Relaxed surfaces of Li8Ga (I4/mmm)

Miller indices refer to the conventional cell with roughly a = 8.9 Å, c = 4.2 Å. A slab's termination, or an adsorbate's site, needn't be the most stable one. Unless it was free, the lattice is the bulk crystal's, which may come from another functional.

A (101) slab (3 Ga and 24 Li atoms), relaxed in r2SCAN:
27
Lattice="6.5335 0 0 0.7359 6.4919 0 0 0 24.5854" pbc="T T F"
Li 5.998 5.357 6.954
Li 2.449 0.298 7.054
Li 0.572 2.399 7.054
Li 4.655 2.087 8.286
Li 2.598 4.39 8.286
Ga 0.202 0.18 8.589
Li 6.545 4.047 9.645
Li 4.758 6.047 9.645
Li 1.989 1.776 9.665
Li 5.807 1.187 10.954
Li 3.988 3.561 11.03
Li 1.834 5.636 10.954
Li 3.216 0.753 12.293
Li 1.11 3.11 12.293
Ga 5.798 5.177 12.293
Li 0.338 0.302 13.556
Li 5.052 2.676 13.631
Li 3.228 4.719 13.631
Li 2.336 2.087 14.92
Li 6.837 4.307 14.941
Li 5.05 6.308 14.941
Ga 4.124 3.683 15.997
Li 6.204 1.776 16.3
Li 2.464 5.965 16.3
Li 3.753 1.464 17.532
Li 1.877 3.565 17.532
Li 5.597 4.998 17.631
